Relaxed structures from a DFT study of these cases:
- the reaction Cu* + 2 Cl* → Cu vacancy + CuCl2(g) at a top Cu atom (originally bonded to 4 Cl) on CuCl2(001)
- the reaction Cu(PMe3)* + 2 Cl* → Cu vacancy + CuCl2(PMe3)(g) at a top Cu atom (originally bonded to 4 Cl) on CuCl2(001)
- the reaction Cu* + PMe3(g) → Cu(PMe3)* at a top Cu atom (originally bonded to 4 Cl) on CuCl2(001)
- a top Cu atom (originally bonded to 4 Cl) carrying 1 PMe3 on CuCl2(001)
- the reaction Cu* + 2 Cl* + PMe3(g) → Cu vacancy + CuCl2(PMe3)(g) at a top Cu atom (originally bonded to 4 Cl) on CuCl2(001)
- the etch reaction CuCl2(s) + PMe3(g) → CuCl2(PMe3)(g) of bulk CuCl2 (C2/m)

They can include metastable forms and reference structures, such as a clean host or a free molecule. Learned potentials proposed many of the starting structures, and made any amorphous part.

A slab (C3Cl60Cu30H9P, net moment 30 μB), relaxed in r2SCAN+rVV10 with the first 30 atoms held:
103
Lattice="13.0369 0 0 -2.5868 12.7777 0 0 0 27.5" pbc="T T F"
Cl 9.778 0.508 6
Cl 6.129 1.36 6
Cl 2.48 2.212 6.001
Cl 11.868 3.064 6
Cl 8.219 3.916 6
Cl 4.57 4.767 6.001
Cl 0.921 5.619 6
Cl 10.309 6.471 6
Cl 6.66 7.323 6.001
Cl 3.011 8.175 6
Cl -0.638 9.027 6
Cl 8.75 9.879 6
Cl 5.101 10.73 6
Cl 1.452 11.582 6
Cl -2.197 12.434 6.001
Cu 4.473 0.582 7.36
Cu 0.824 1.434 7.36
Cu 10.212 2.286 7.36
Cu 6.563 3.138 7.36
Cu 2.914 3.989 7.36
Cu -0.735 4.841 7.36
Cu 8.653 5.693 7.36
Cu 5.004 6.545 7.36
Cu 1.355 7.397 7.36
Cu 10.743 8.249 7.36
Cu 7.094 9.1 7.36
Cu 3.445 9.952 7.36
Cu -0.204 10.804 7.36
Cu 9.184 11.656 7.36
Cu 5.535 12.508 7.36
Cl 12.206 0.652 8.723
Cl 8.562 1.503 8.721
Cl 4.905 2.361 8.715
Cl 1.251 3.214 8.715
Cl 10.645 4.064 8.719
Cl 7.003 4.911 8.713
Cl 3.339 5.773 8.71
Cl -0.307 6.624 8.716
Cl 9.084 7.476 8.719
Cl 5.446 8.318 8.726
Cl 1.787 9.179 8.716
Cl -1.861 10.028 8.72
Cl 7.535 10.87 8.729
Cl 3.882 11.731 8.719
Cl 0.228 12.584 8.717
Cl 4.836 0.259 11.71
Cl 1.186 1.103 11.727
Cl 7.013 2.736 11.698
Cl 3.304 3.639 11.656
Cl -0.368 4.574 11.711
Cl 8.994 5.47 11.721
Cl 5.515 6.015 11.654
Cl 1.742 7.128 11.695
Cl 3.805 9.736 11.746
Cl 10.609 1.996 11.755
Cl 11.078 8.004 11.762
Cl 0.13 10.52 11.755
Cl 5.972 12.194 11.825
Cl 9.485 11.296 11.908
Cl 7.259 8.742 12.446
Cu 7.179 4.745 12.868
Cu 3.783 5.483 12.941
Cu 5.29 2.047 13.029
Cu 1.667 2.923 13.032
Cu 12.597 0.389 13.134
Cu 8.884 1.293 13.076
Cu 11.049 3.777 13.099
Cu 0.127 6.324 13.083
Cu 9.455 7.212 13.117
Cu 2.242 8.863 13.111
Cu -1.492 9.747 13.148
Cu 4.239 11.474 13.113
Cu 0.602 12.287 13.096
Cu 7.837 10.71 13.394
Cl 4.121 7.281 14.306
Cl 3.635 1.306 14.426
Cl 0.04 2.205 14.44
Cl 5.727 3.841 14.37
Cl 2.121 4.732 14.351
Cl 7.221 0.522 14.452
Cl 9.393 3.024 14.462
Cl 11.505 5.551 14.453
Cl 0.559 8.094 14.452
Cl 2.601 10.672 14.487
Cl -1.018 11.51 14.508
Cl 7.938 6.263 14.59
Cu 6.387 8.063 14.567
Cl 9.995 8.881 14.603
Cl 8.444 12.514 14.618
Cl 6.208 10.322 14.958
H 4.872 5.66 16.763
P 6.088 7.727 16.802
H 6.606 5.378 16.988
H 3.788 8.391 16.973
C 5.768 6.011 17.277
H 8.418 7.657 17.389
H 4.875 9.736 17.352
C 4.705 8.67 17.492
H 7.758 9.294 17.522
C 7.56 8.241 17.724
H 5.619 5.949 18.357
H 4.605 8.449 18.557
H 7.414 8.093 18.796

A slab (C3Cl60Cu30H9P, net moment 30 μB), relaxed in r2SCAN+rVV10 with the first 30 atoms held:
103
Lattice="13.0369 0 0 -2.5868 12.7777 0 0 0 27.5" pbc="T T F"
Cl 9.778 0.508 6
Cl 6.129 1.36 6
Cl 2.48 2.212 6.001
Cl 11.868 3.064 6
Cl 8.219 3.916 6
Cl 4.57 4.767 6.001
Cl 0.921 5.619 6
Cl 10.309 6.471 6
Cl 6.66 7.323 6.001
Cl 3.011 8.175 6
Cl -0.638 9.027 6
Cl 8.75 9.879 6
Cl 5.101 10.73 6
Cl 1.452 11.582 6
Cl -2.197 12.434 6.001
Cu 4.473 0.582 7.36
Cu 0.824 1.434 7.36
Cu 10.212 2.286 7.36
Cu 6.563 3.138 7.36
Cu 2.914 3.989 7.36
Cu -0.735 4.841 7.36
Cu 8.653 5.693 7.36
Cu 5.004 6.545 7.36
Cu 1.355 7.397 7.36
Cu 10.743 8.249 7.36
Cu 7.094 9.1 7.36
Cu 3.445 9.952 7.36
Cu -0.204 10.804 7.36
Cu 9.184 11.656 7.36
Cu 5.535 12.508 7.36
Cl 12.203 0.658 8.717
Cl 8.556 1.507 8.718
Cl 4.905 2.359 8.716
Cl 1.256 3.213 8.717
Cl 10.644 4.065 8.717
Cl 6.994 4.915 8.717
Cl 3.35 5.765 8.72
Cl -0.301 6.619 8.718
Cl 9.086 7.473 8.717
Cl 5.447 8.315 8.726
Cl 1.791 9.173 8.72
Cl -1.86 10.028 8.717
Cl 7.53 10.877 8.72
Cl 3.881 11.728 8.72
Cl 0.23 12.582 8.717
Cl 4.856 0.256 11.728
Cl 1.226 1.105 11.703
Cl 10.581 1.989 11.726
Cl 6.954 2.779 11.709
Cl 3.316 3.657 11.741
Cl -0.37 4.538 11.723
Cl 8.971 5.434 11.691
Cl 11.173 7.937 11.711
Cl 0.195 10.492 11.728
Cl 9.588 11.329 11.741
Cl 1.75 7.071 11.757
Cl 3.837 9.63 11.785
Cl 5.936 12.183 11.756
Cl 5.443 6.161 11.933
Cl 7.557 8.746 11.936
Cu 7.193 4.705 12.916
Cu 9.332 7.32 12.917
Cu 12.603 0.351 13.059
Cu 8.914 1.221 13.075
Cu 5.287 2.034 13.072
Cu 1.636 2.883 13.057
Cu 11.019 3.76 13.089
Cu 3.701 5.447 13.115
Cu 0.05 6.322 13.076
Cu 2.194 8.853 13.116
Cu -1.466 9.721 13.071
Cu 7.913 10.596 13.117
Cu 4.274 11.397 13.115
Cu 0.618 12.264 13.085
Cl -0.012 2.119 14.429
Cl 7.269 0.435 14.453
Cl 3.645 1.257 14.453
Cl 9.378 2.974 14.452
Cl 5.758 3.791 14.46
Cl 2.042 4.626 14.451
Cl 11.46 5.523 14.455
Cl 7.892 6.315 14.511
Cl 0.494 8.093 14.45
Cl 9.944 8.908 14.46
Cl 2.606 10.639 14.497
Cl -1.029 11.482 14.455
Cl 8.385 12.387 14.45
Cl 3.902 7.192 14.602
Cu 6.104 7.778 14.579
Cl 6.243 10.053 14.604
P 6.153 7.735 16.844
H 6.671 5.404 17.111
H 4.926 5.698 17.144
H 8.539 7.685 17.119
H 7.908 9.338 17.146
H 3.893 8.441 17.235
H 5.016 9.81 17.243
C 5.893 6.067 17.489
C 7.735 8.318 17.492
C 4.872 8.781 17.571
H 5.917 6.077 18.581
H 7.727 8.295 18.584
H 4.927 8.73 18.661

A slab (C3Cl60Cu30H9P, net moment 4 μB), relaxed in r2SCAN+rVV10 with the first 30 atoms held:
103
Lattice="13.0369 0 0 -2.5868 12.7777 0 0 0 27.5" pbc="T T F"
Cl 9.778 0.508 6
Cl 6.129 1.36 6
Cl 2.48 2.212 6.001
Cl 11.868 3.064 6
Cl 8.219 3.916 6
Cl 4.57 4.767 6.001
Cl 0.921 5.619 6
Cl 10.309 6.471 6
Cl 6.66 7.323 6.001
Cl 3.011 8.175 6
Cl -0.638 9.027 6
Cl 8.75 9.879 6
Cl 5.101 10.73 6
Cl 1.452 11.582 6
Cl -2.197 12.434 6.001
Cu 4.473 0.582 7.36
Cu 0.824 1.434 7.36
Cu 10.212 2.286 7.36
Cu 6.563 3.138 7.36
Cu 2.914 3.989 7.36
Cu -0.735 4.841 7.36
Cu 8.653 5.693 7.36
Cu 5.004 6.545 7.36
Cu 1.355 7.397 7.36
Cu 10.743 8.249 7.36
Cu 7.094 9.1 7.36
Cu 3.445 9.952 7.36
Cu -0.204 10.804 7.36
Cu 9.184 11.656 7.36
Cu 5.535 12.508 7.36
Cl 12.204 0.661 8.715
Cl 8.552 1.51 8.715
Cl 4.907 2.361 8.72
Cl 1.266 3.209 8.723
Cl 10.646 4.057 8.72
Cl 6.993 4.916 8.721
Cl 3.359 5.76 8.729
Cl -0.29 6.616 8.721
Cl 9.097 7.463 8.713
Cl 5.444 8.312 8.727
Cl 1.792 9.17 8.718
Cl -1.859 10.028 8.716
Cl 7.528 10.885 8.712
Cl 3.878 11.73 8.717
Cl 0.229 12.577 8.719
Cl 7.776 8.614 11.64
Cl 9.67 11.25 11.644
Cl 4.886 0.217 11.738
Cl 1.284 1.043 11.698
Cl 10.61 1.88 11.695
Cl 6.933 2.758 11.738
Cl -0.311 4.422 11.734
Cl 9.027 5.297 11.709
Cl 11.278 7.811 11.685
Cl 3.8 9.544 11.735
Cl 0.25 10.417 11.702
Cl 5.931 12.089 11.686
Cl 1.801 6.947 11.805
Cl 3.382 3.673 11.875
Cl 5.435 6.365 12.413
Cu 9.373 7.217 12.863
Cu 7.96 10.41 12.927
Cu 12.638 0.227 13.01
Cu -1.411 9.626 13.023
Cu 8.997 1.057 13.069
Cu 5.322 1.955 13.128
Cu 1.656 2.786 13.102
Cu 11.06 3.636 13.077
Cu 7.398 4.509 13.088
Cu 0.039 6.24 13.065
Cu 2.182 8.781 13.102
Cu 4.33 11.252 13.099
Cu 0.653 12.188 13.078
Cu 3.629 5.398 13.359
Cl 6.264 9.737 14.293
Cl 8.374 12.195 14.332
Cl 7.347 0.277 14.438
Cl -0.02 1.954 14.421
Cl 9.416 2.834 14.438
Cl 11.484 5.403 14.447
Cl 0.478 8.018 14.443
Cl 9.967 8.837 14.37
Cl -1.008 11.387 14.419
Cl 3.688 1.151 14.489
Cl 7.992 6.219 14.537
Cu 5.943 7.382 14.543
Cl 2.647 10.537 14.483
Cl 5.858 3.654 14.572
Cl 1.981 4.457 14.582
Cl 3.714 7.041 14.959
H 8.003 9.336 16.737
P 6.223 7.729 16.775
H 5.087 9.84 16.909
H 8.629 7.697 16.962
C 7.839 8.388 17.251
H 4.008 8.499 17.327
H 6.769 5.469 17.386
C 5.015 8.896 17.449
H 5.027 5.767 17.467
C 6.007 6.185 17.695
H 7.868 8.547 18.331
H 5.223 9.064 18.508
H 6.09 6.365 18.769

A slab (C3Cl60Cu30H9P, net moment 30 μB), relaxed in r2SCAN+rVV10 with the first 30 atoms held:
103
Lattice="13.0369 0 0 -2.5868 12.7777 0 0 0 27.5" pbc="T T F"
Cl 9.778 0.508 6
Cl 6.129 1.36 6
Cl 2.48 2.212 6.001
Cl 11.868 3.064 6
Cl 8.219 3.916 6
Cl 4.57 4.767 6.001
Cl 0.921 5.619 6
Cl 10.309 6.471 6
Cl 6.66 7.323 6.001
Cl 3.011 8.175 6
Cl -0.638 9.027 6
Cl 8.75 9.879 6
Cl 5.101 10.73 6
Cl 1.452 11.582 6
Cl -2.197 12.434 6.001
Cu 4.473 0.582 7.36
Cu 0.824 1.434 7.36
Cu 10.212 2.286 7.36
Cu 6.563 3.138 7.36
Cu 2.914 3.989 7.36
Cu -0.735 4.841 7.36
Cu 8.653 5.693 7.36
Cu 5.004 6.545 7.36
Cu 1.355 7.397 7.36
Cu 10.743 8.249 7.36
Cu 7.094 9.1 7.36
Cu 3.445 9.952 7.36
Cu -0.204 10.804 7.36
Cu 9.184 11.656 7.36
Cu 5.535 12.508 7.36
Cl 12.206 0.651 8.722
Cl 8.562 1.503 8.721
Cl 4.905 2.361 8.714
Cl 1.251 3.213 8.714
Cl 10.644 4.064 8.719
Cl 7.002 4.912 8.713
Cl 3.339 5.772 8.709
Cl -0.308 6.624 8.716
Cl 9.083 7.476 8.719
Cl 5.446 8.318 8.725
Cl 1.786 9.179 8.716
Cl -1.861 10.029 8.719
Cl 7.534 10.871 8.729
Cl 3.881 11.732 8.718
Cl 0.228 12.584 8.716
Cl 4.831 0.261 11.71
Cl 1.182 1.099 11.722
Cl 7.011 2.739 11.697
Cl 3.3 3.641 11.655
Cl -0.368 4.574 11.706
Cl 8.991 5.468 11.722
Cl 5.512 6.016 11.651
Cl 1.739 7.13 11.698
Cl 3.802 9.735 11.74
Cl 10.604 1.996 11.758
Cl 11.072 8.006 11.763
Cl 0.128 10.519 11.754
Cl 5.965 12.196 11.828
Cl 9.478 11.295 11.914
Cl 7.249 8.744 12.45
Cu 7.175 4.742 12.869
Cu 3.779 5.485 12.937
Cu 5.287 2.049 13.027
Cu 1.662 2.92 13.028
Cu 12.595 0.392 13.134
Cu 8.882 1.29 13.08
Cu 11.047 3.779 13.1
Cu 0.125 6.32 13.082
Cu 9.456 7.207 13.121
Cu 2.241 8.866 13.11
Cu -1.495 9.75 13.147
Cu 4.234 11.47 13.114
Cu 0.597 12.286 13.095
Cu 7.834 10.706 13.401
Cl 2.116 4.731 14.346
Cl 4.115 7.282 14.305
Cl 3.632 1.306 14.424
Cl 0.037 2.207 14.443
Cl 5.72 3.84 14.373
Cl 0.557 8.092 14.446
Cl 7.22 0.521 14.454
Cl 9.393 3.02 14.463
Cl 11.5 5.554 14.455
Cl 2.597 10.671 14.492
Cl -1.024 11.512 14.511
Cl 7.936 6.259 14.586
Cu 6.377 8.062 14.57
Cl 9.991 8.881 14.601
Cl 8.441 12.515 14.617
Cl 6.21 10.321 14.969
H 4.854 5.66 16.776
P 6.086 7.718 16.806
H 6.589 5.363 16.966
H 3.786 8.374 17
C 5.762 6.001 17.275
H 8.419 7.637 17.38
H 4.873 9.726 17.358
C 4.709 8.66 17.506
H 7.765 9.276 17.526
C 7.565 8.222 17.722
H 5.632 5.933 18.357
H 4.623 8.445 18.573
H 7.423 8.069 18.794
